Relaxed structures: P63/mmc Zr(0001) on P-3m1 TiTe2(0001)

4 cells of Zr(0001) on 3 of TiTe2(0001), with [2-1-10] along [1-100]; the film is strained by +1.2% and +1.2% in the plane and −0.7% along its normal. The learned potential PET-MAD placed the film on the substrate, for up to three pairs of terminations. DFT then relaxed up to 6 Å on each side of the interface, with the rest of the substrate held and the rest of the film rigid, and the same atoms of each slab alone.

The strained slab of P63/mmc Zr(0001) alone (Zr20), relaxed in r2SCAN+rVV10:
20
Lattice="0 6.5512 0 -5.6735 -3.2756 0 0 0 23.04" pbc="T T F"
Zr -2.852 0.583 6.529
Zr -0.016 2.22 6.529
Zr -2.852 3.858 6.529
Zr -0.016 5.496 6.529
Zr -3.8 -1.063 8.913
Zr -0.963 0.575 8.913
Zr -3.8 2.213 8.913
Zr -0.963 3.851 8.913
Zr -2.856 0.575 11.515
Zr -0.019 2.213 11.515
Zr -2.856 3.85 11.515
Zr -0.019 5.488 11.515
Zr -3.803 -1.071 14.114
Zr -0.966 0.567 14.114
Zr -3.803 2.205 14.114
Zr -0.966 3.843 14.114
Zr -2.87 0.563 16.523
Zr -0.034 2.2 16.523
Zr -2.87 3.838 16.523
Zr -0.034 5.476 16.523
